Relaxed surfaces of Ni3B2O6 (Pnnm)

Miller indices refer to the conventional cell with roughly a = 5.4 Å, b = 4.5 Å, c = 8.3 Å. A slab's termination, or an adsorbate's site, needn't be the most stable one. Unless it was free, the lattice is the bulk crystal's, which may come from another functional.

A (101) slab with H2O added as an adsorbate (16 B, 2 H, 24 Ni and 49 O atoms), relaxed in r2SCAN+U with the first 28 atoms held:
91
Lattice="8.9333 0 0 4.4667 9.9164 0 0 0 21.6147" pbc="T T F"
O 3.298 3.018 5.801
O 7.765 3.017 5.801
O 7.856 7.975 5.802
O 12.323 7.975 5.802
O 0.721 1.504 5.853
O 5.188 1.504 5.853
O 5.965 6.463 5.856
O 10.432 6.463 5.856
B 4.581 2.712 6.113
B 9.048 2.712 6.112
Ni 2.324 4.694 6.062
Ni 6.791 4.694 6.062
B 6.573 7.671 6.115
B 11.039 7.671 6.115
Ni 4.362 9.651 6.064
Ni 8.828 9.651 6.064
O 5.373 3.575 6.917
O 9.839 3.574 6.917
O 5.782 8.534 6.921
O 10.249 8.534 6.921
Ni 2.195 1.976 7.209
Ni 6.662 1.976 7.21
Ni 4.494 6.937 7.215
Ni 8.961 6.937 7.215
O 3.503 0.397 7.665
O 7.97 0.396 7.665
O 3.189 5.356 7.661
O 7.655 5.356 7.661
B 4.257 1.268 8.458
B 8.723 1.27 8.456
B 6.903 6.225 8.461
B 11.369 6.226 8.46
O 1.112 1.055 8.742
O 5.579 1.051 8.742
Ni 4.515 4.203 8.731
Ni 8.975 4.203 8.731
Ni 6.653 9.155 8.734
Ni 11.121 9.153 8.736
O 3.57 2.419 8.805
O 8.033 2.42 8.801
O 5.582 6.01 8.753
O 10.049 6.01 8.752
O 7.593 7.373 8.809
O 12.061 7.372 8.812
O 5.809 3.618 10.314
O 10.273 3.611 10.301
O 5.355 8.569 10.3
O 9.817 8.564 10.315
O 3.342 0.017 10.362
O 7.81 0.014 10.362
Ni 2.272 1.826 10.372
Ni 6.739 1.826 10.367
O 3.353 4.972 10.374
O 7.816 4.98 10.374
Ni 4.424 6.786 10.397
Ni 8.869 6.784 10.401
B 4.666 9.718 10.647
B 6.496 4.772 10.677
B 10.963 4.758 10.65
B 9.128 9.716 10.651
O 0.954 0.676 11.438
O 5.416 0.678 11.438
O 5.74 5.624 11.483
O 10.213 5.621 11.457
Ni 4.454 4.037 11.876
Ni 8.909 4.045 11.893
Ni 6.721 9 11.898
Ni 11.181 9.018 11.901
O 7.627 2.431 12.161
O 3.164 2.469 12.199
O 3.547 7.424 12.215
O 7.991 7.385 12.224
Ni 4.569 1.314 13.049
Ni 9.041 1.334 13.046
B 2.372 3.316 13.011
B 6.859 3.287 12.986
Ni 11.048 6.316 13.047
B 4.328 8.317 13.008
B 8.786 8.259 12.999
Ni 6.515 6.282 13.18
O 5.572 2.981 13.329
O 10.027 3.012 13.318
O 2.985 4.534 13.294
O 7.468 4.48 13.264
O 10.077 7.972 13.31
O 5.614 8.051 13.304
O 8.195 9.48 13.251
O 12.627 9.516 13.257
H 4.353 5.216 14.249
O 5.234 5.456 14.608
H 5.629 4.576 14.71

A (101) slab with H2O added as an adsorbate (16 B, 2 H, 24 Ni and 49 O atoms), relaxed in r2SCAN+U with the first 28 atoms held:
91
Lattice="8.9333 0 0 4.4667 9.9164 0 0 0 21.6147" pbc="T T F"
O 3.298 3.018 5.801
O 7.765 3.017 5.801
O 7.856 7.975 5.802
O 12.323 7.975 5.802
O 0.721 1.504 5.853
O 5.188 1.504 5.853
O 5.965 6.463 5.856
O 10.432 6.463 5.856
B 4.581 2.712 6.113
B 9.048 2.712 6.112
Ni 2.324 4.694 6.062
Ni 6.791 4.694 6.062
B 6.573 7.671 6.115
B 11.039 7.671 6.115
Ni 4.362 9.651 6.064
Ni 8.828 9.651 6.064
O 5.373 3.575 6.917
O 9.839 3.574 6.917
O 5.782 8.534 6.921
O 10.249 8.534 6.921
Ni 2.195 1.976 7.209
Ni 6.662 1.976 7.21
Ni 4.494 6.937 7.215
Ni 8.961 6.937 7.215
O 3.503 0.397 7.665
O 7.97 0.396 7.665
O 3.189 5.356 7.661
O 7.655 5.356 7.661
B 4.257 1.267 8.46
B 8.722 1.268 8.459
B 6.908 6.228 8.459
B 11.371 6.227 8.461
O 1.11 1.049 8.746
Ni 4.514 4.2 8.72
Ni 8.975 4.199 8.73
O 5.584 6.016 8.744
Ni 6.661 9.158 8.738
Ni 11.118 9.158 8.742
O 5.577 1.05 8.753
O 3.568 2.42 8.794
O 8.029 2.415 8.806
O 10.051 6.018 8.756
O 7.601 7.373 8.814
O 12.063 7.375 8.81
O 5.811 3.619 10.279
O 10.262 3.616 10.26
O 5.361 8.567 10.307
O 9.833 8.575 10.333
O 3.352 0.02 10.378
O 7.812 0.013 10.375
Ni 2.265 1.842 10.368
Ni 6.725 1.824 10.387
O 3.354 4.972 10.364
O 7.832 4.974 10.37
Ni 4.426 6.785 10.371
Ni 8.906 6.778 10.388
B 6.509 4.761 10.642
B 10.97 4.731 10.655
B 4.668 9.715 10.655
B 9.139 9.728 10.687
O 5.751 5.625 11.443
O 0.95 0.666 11.456
O 5.417 0.674 11.498
O 10.243 5.577 11.5
Ni 4.436 4.043 11.841
Ni 8.942 4.012 11.903
Ni 6.729 9.002 11.895
Ni 11.192 9.026 11.914
O 3.151 2.525 12.073
O 7.598 2.459 12.185
O 3.554 7.408 12.194
O 8.031 7.398 12.177
Ni 8.99 1.323 13.039
B 6.827 3.346 12.985
Ni 6.628 6.283 13.034
B 4.348 8.262 13.005
B 8.795 8.269 12.999
Ni 4.468 1.38 13.095
Ni 11.064 6.338 13.056
B 2.444 2.967 13.268
O 9.996 2.975 13.289
O 5.534 3.089 13.279
O 7.473 4.532 13.261
O 5.628 7.947 13.315
O 10.082 7.973 13.323
O 8.173 9.454 13.27
O 12.671 9.463 13.284
O 3.045 4.565 13.425
H 3.602 4.504 14.211
O 3.121 2.31 14.41
H 2.51 1.833 14.975

A (101) slab with NH3 added as an adsorbate (16 B, 3 H, 1 N, 24 Ni and 48 O atoms), relaxed in r2SCAN+U with the first 28 atoms held:
92
Lattice="8.9333 0 0 4.4667 9.9164 0 0 0 21.6147" pbc="T T F"
O 3.298 3.018 5.801
O 7.765 3.017 5.801
O 7.856 7.975 5.802
O 12.323 7.975 5.802
O 0.721 1.504 5.853
O 5.188 1.504 5.853
O 5.965 6.463 5.856
O 10.432 6.463 5.856
B 4.581 2.712 6.113
B 9.048 2.712 6.112
Ni 2.324 4.694 6.062
Ni 6.791 4.694 6.062
B 6.573 7.671 6.115
B 11.039 7.671 6.115
Ni 4.362 9.651 6.064
Ni 8.828 9.651 6.064
O 5.373 3.575 6.917
O 9.839 3.574 6.917
O 5.782 8.534 6.921
O 10.249 8.534 6.921
Ni 2.195 1.976 7.209
Ni 6.662 1.976 7.21
Ni 4.494 6.937 7.215
Ni 8.961 6.937 7.215
O 3.503 0.397 7.665
O 7.97 0.396 7.665
O 3.189 5.356 7.661
O 7.655 5.356 7.661
B 4.256 1.27 8.456
B 8.724 1.269 8.457
B 6.903 6.226 8.461
B 11.37 6.224 8.463
O 1.112 1.052 8.741
O 5.578 1.055 8.742
Ni 4.507 4.203 8.731
Ni 8.982 4.203 8.734
Ni 6.655 9.153 8.735
Ni 11.119 9.154 8.732
O 3.566 2.42 8.801
O 8.036 2.419 8.805
O 5.582 6.01 8.752
O 10.048 6.01 8.754
O 7.596 7.371 8.812
O 12.06 7.373 8.808
O 5.806 3.61 10.298
O 10.272 3.623 10.318
O 5.351 8.562 10.312
O 9.823 8.569 10.299
O 3.342 0.012 10.362
O 7.807 0.014 10.362
Ni 2.269 1.829 10.367
Ni 6.738 1.826 10.37
O 3.346 4.983 10.375
O 7.819 4.974 10.374
Ni 4.402 6.783 10.399
Ni 8.895 6.785 10.398
B 6.496 4.758 10.648
B 4.66 9.713 10.649
B 9.132 9.717 10.644
B 10.961 4.776 10.685
O 0.949 0.675 11.435
O 5.418 0.674 11.438
O 5.745 5.62 11.454
O 10.208 5.628 11.496
Ni 4.44 4.038 11.889
Ni 8.917 4.043 11.887
Ni 6.71 9.016 11.898
Ni 11.19 9.003 11.898
O 3.151 2.427 12.162
O 7.624 2.462 12.192
O 3.524 7.39 12.219
O 8.019 7.433 12.212
Ni 4.567 1.335 13.039
Ni 9.038 1.323 13.041
B 2.385 3.291 12.988
B 6.834 3.31 13.004
Ni 6.595 6.304 13.037
B 4.323 8.255 12.997
B 8.791 8.329 13.005
Ni 10.995 6.28 13.201
O 5.556 3.003 13.319
O 10.029 2.993 13.322
O 3.015 4.475 13.261
O 7.445 4.524 13.29
O 5.612 7.959 13.313
O 10.078 8.074 13.314
O 8.147 9.52 13.264
O 12.671 9.479 13.256
H 8.975 5.101 14.415
N 9.809 5.581 14.763
H 10.336 4.887 15.282
H 9.52 6.317 15.397

A (101) slab with NH3 added as an adsorbate (16 B, 3 H, 1 N, 24 Ni and 48 O atoms, net moment 2 μB), relaxed in r2SCAN+U with the first 28 atoms held:
92
Lattice="8.9333 0 0 4.4667 9.9164 0 0 0 21.6147" pbc="T T F"
O 3.298 3.018 5.801
O 7.765 3.017 5.801
O 7.856 7.975 5.802
O 12.323 7.975 5.802
O 0.721 1.504 5.853
O 5.188 1.504 5.853
O 5.965 6.463 5.856
O 10.432 6.463 5.856
B 4.581 2.712 6.113
B 9.048 2.712 6.112
Ni 2.324 4.694 6.062
Ni 6.791 4.694 6.062
B 6.573 7.671 6.115
B 11.039 7.671 6.115
Ni 4.362 9.651 6.064
Ni 8.828 9.651 6.064
O 5.373 3.575 6.917
O 9.839 3.574 6.917
O 5.782 8.534 6.921
O 10.249 8.534 6.921
Ni 2.195 1.976 7.209
Ni 6.662 1.976 7.21
Ni 4.494 6.937 7.215
Ni 8.961 6.937 7.215
O 3.503 0.397 7.665
O 7.97 0.396 7.665
O 3.189 5.356 7.661
O 7.655 5.356 7.661
B 4.256 1.268 8.458
B 8.724 1.265 8.461
B 6.902 6.226 8.461
B 11.367 6.227 8.455
O 1.112 1.047 8.75
O 5.578 1.052 8.749
Ni 4.504 4.204 8.732
Ni 8.981 4.199 8.73
O 10.044 6.015 8.726
Ni 6.653 9.153 8.741
Ni 11.121 9.155 8.736
O 3.566 2.417 8.804
O 8.034 2.415 8.809
O 5.581 6.011 8.752
O 7.591 7.375 8.809
O 12.058 7.375 8.809
O 5.793 3.609 10.309
O 10.275 3.603 10.298
O 5.355 8.559 10.34
O 9.827 8.572 10.313
O 3.347 0.018 10.384
O 7.816 0.015 10.38
Ni 2.274 1.837 10.376
Ni 6.739 1.83 10.377
O 3.346 4.977 10.356
O 7.805 4.972 10.357
Ni 4.388 6.781 10.404
Ni 8.9 6.779 10.379
B 6.486 4.759 10.644
B 10.947 4.78 10.648
B 4.67 9.714 10.671
B 9.138 9.719 10.66
O 10.19 5.635 11.41
O 0.964 0.677 11.456
O 5.428 0.675 11.454
O 5.742 5.628 11.453
Ni 4.426 4.083 11.892
Ni 8.92 4.072 11.865
Ni 6.734 9.009 11.919
Ni 11.194 8.981 11.906
O 3.145 2.494 12.213
O 7.622 2.479 12.199
O 8.039 7.411 12.227
O 3.505 7.361 12.253
Ni 9.032 1.341 13.042
Ni 4.57 1.36 13.038
B 6.838 3.335 13.009
B 2.353 3.366 13.003
Ni 6.592 6.303 13.044
B 4.311 8.24 13.017
B 8.831 8.275 13.02
O 2.964 4.585 13.249
O 5.552 3.04 13.318
O 10.011 3.041 13.342
O 7.458 4.542 13.299
Ni 11.035 6.317 13.326
O 5.612 7.959 13.312
O 8.229 9.49 13.277
O 12.67 9.476 13.252
O 10.119 7.987 13.362
H 9.094 5.165 14.365
N 9.917 5.65 14.737
H 10.444 4.969 15.272
H 9.624 6.405 15.346

A (101) slab with NH3 added as an adsorbate (16 B, 3 H, 1 N, 24 Ni and 48 O atoms), relaxed in r2SCAN+U with the first 28 atoms held:
92
Lattice="8.9333 0 0 4.4667 9.9164 0 0 0 21.6147" pbc="T T F"
O 3.298 3.018 5.801
O 7.765 3.017 5.801
O 7.856 7.975 5.802
O 12.323 7.975 5.802
O 0.721 1.504 5.853
O 5.188 1.504 5.853
O 5.965 6.463 5.856
O 10.432 6.463 5.856
B 4.581 2.712 6.113
B 9.048 2.712 6.112
Ni 2.324 4.694 6.062
Ni 6.791 4.694 6.062
B 6.573 7.671 6.115
B 11.039 7.671 6.115
Ni 4.362 9.651 6.064
Ni 8.828 9.651 6.064
O 5.373 3.575 6.917
O 9.839 3.574 6.917
O 5.782 8.534 6.921
O 10.249 8.534 6.921
Ni 2.195 1.976 7.209
Ni 6.662 1.976 7.21
Ni 4.494 6.937 7.215
Ni 8.961 6.937 7.215
O 3.503 0.397 7.665
O 7.97 0.396 7.665
O 3.189 5.356 7.661
O 7.655 5.356 7.661
B 4.255 1.27 8.456
B 8.724 1.269 8.457
B 6.903 6.225 8.461
B 11.369 6.224 8.462
O 1.112 1.052 8.741
O 5.577 1.054 8.742
Ni 4.507 4.204 8.732
Ni 8.982 4.203 8.734
Ni 6.655 9.153 8.735
Ni 11.119 9.154 8.732
O 3.565 2.42 8.801
O 8.036 2.419 8.805
O 5.582 6.011 8.752
O 10.048 6.011 8.753
O 7.595 7.371 8.812
O 12.059 7.373 8.809
O 5.804 3.61 10.298
O 10.272 3.624 10.316
O 5.35 8.562 10.312
O 9.822 8.568 10.298
O 3.341 0.012 10.362
O 7.807 0.014 10.361
Ni 2.268 1.831 10.368
Ni 6.736 1.826 10.369
O 3.346 4.983 10.375
O 7.817 4.973 10.374
Ni 4.401 6.783 10.4
Ni 8.894 6.784 10.398
B 6.494 4.757 10.65
B 4.66 9.714 10.647
B 9.131 9.716 10.644
B 10.96 4.776 10.685
O 0.947 0.676 11.433
O 5.416 0.674 11.438
O 5.743 5.619 11.456
O 10.208 5.629 11.495
Ni 4.436 4.042 11.893
Ni 8.915 4.042 11.883
Ni 6.709 9.017 11.898
Ni 11.191 9.004 11.897
O 3.146 2.431 12.165
O 7.621 2.461 12.188
O 3.524 7.389 12.22
O 8.019 7.431 12.214
Ni 4.562 1.337 13.037
Ni 9.036 1.325 13.039
B 2.379 3.295 12.991
B 6.832 3.308 13.003
Ni 6.593 6.303 13.039
B 4.323 8.256 12.996
B 8.791 8.331 13.003
Ni 10.992 6.282 13.2
O 5.553 3.003 13.318
O 10.022 2.996 13.32
O 3.008 4.478 13.264
O 7.444 4.52 13.29
O 5.613 7.959 13.312
O 10.078 8.078 13.311
O 8.144 9.521 13.265
O 12.672 9.48 13.255
H 8.974 5.101 14.383
N 9.786 5.6 14.752
H 10.293 4.935 15.324
H 9.458 6.354 15.344

A (101) slab (16 B, 24 Ni and 48 O atoms), relaxed in r2SCAN+U with the first 28 atoms held:
88
Lattice="8.9333 0 0 4.4667 9.9164 0 0 0 21.6147" pbc="T T F"
O 3.298 3.018 5.801
O 7.765 3.017 5.801
O 7.856 7.975 5.802
O 12.323 7.975 5.802
O 0.721 1.504 5.853
O 5.188 1.504 5.853
O 5.965 6.463 5.856
O 10.432 6.463 5.856
B 4.581 2.712 6.113
B 9.048 2.712 6.112
Ni 2.324 4.694 6.062
Ni 6.791 4.694 6.062
B 6.573 7.671 6.115
B 11.039 7.671 6.115
Ni 4.362 9.651 6.064
Ni 8.828 9.651 6.064
O 5.373 3.575 6.917
O 9.839 3.574 6.917
O 5.782 8.534 6.921
O 10.249 8.534 6.921
Ni 2.195 1.976 7.209
Ni 6.662 1.976 7.21
Ni 4.494 6.937 7.215
Ni 8.961 6.937 7.215
O 3.503 0.397 7.665
O 7.97 0.396 7.665
O 3.189 5.356 7.661
O 7.655 5.356 7.661
B 4.256 1.268 8.459
B 8.723 1.268 8.459
B 6.903 6.225 8.459
B 11.369 6.225 8.459
O 1.111 1.053 8.745
O 5.578 1.053 8.745
Ni 4.509 4.2 8.733
Ni 8.975 4.2 8.733
O 5.581 6.011 8.747
O 10.047 6.011 8.747
Ni 6.655 9.157 8.736
Ni 11.121 9.157 8.736
O 3.566 2.418 8.804
O 8.032 2.418 8.804
O 7.593 7.374 8.808
O 12.059 7.374 8.808
O 5.8 3.612 10.307
O 10.267 3.612 10.307
O 5.361 8.568 10.311
O 9.827 8.568 10.31
O 3.348 0.017 10.37
O 7.815 0.017 10.37
Ni 2.272 1.83 10.379
Ni 6.739 1.829 10.379
O 3.345 4.975 10.368
O 7.812 4.975 10.368
Ni 4.418 6.786 10.382
Ni 8.884 6.786 10.382
B 6.491 4.761 10.656
B 10.957 4.761 10.656
B 4.67 9.718 10.656
B 9.137 9.718 10.656
O 0.957 0.673 11.45
O 5.424 0.673 11.45
O 5.738 5.63 11.454
O 10.204 5.63 11.454
Ni 4.432 4.049 11.9
Ni 8.899 4.049 11.9
Ni 6.731 9.01 11.906
Ni 11.197 9.01 11.906
O 3.144 2.452 12.194
O 7.611 2.452 12.195
O 3.554 7.411 12.198
O 8.02 7.412 12.198
B 2.353 3.315 13
B 6.82 3.315 13
B 4.345 8.274 13.002
B 8.812 8.274 13.002
Ni 4.565 1.335 13.052
Ni 9.032 1.335 13.052
Ni 6.603 6.292 13.053
Ni 11.069 6.292 13.053
O 5.537 3.011 13.312
O 10.004 3.011 13.313
O 2.961 4.523 13.259
O 7.428 4.523 13.258
O 5.628 7.969 13.314
O 10.095 7.969 13.314
O 8.206 9.482 13.262
O 12.672 9.482 13.262
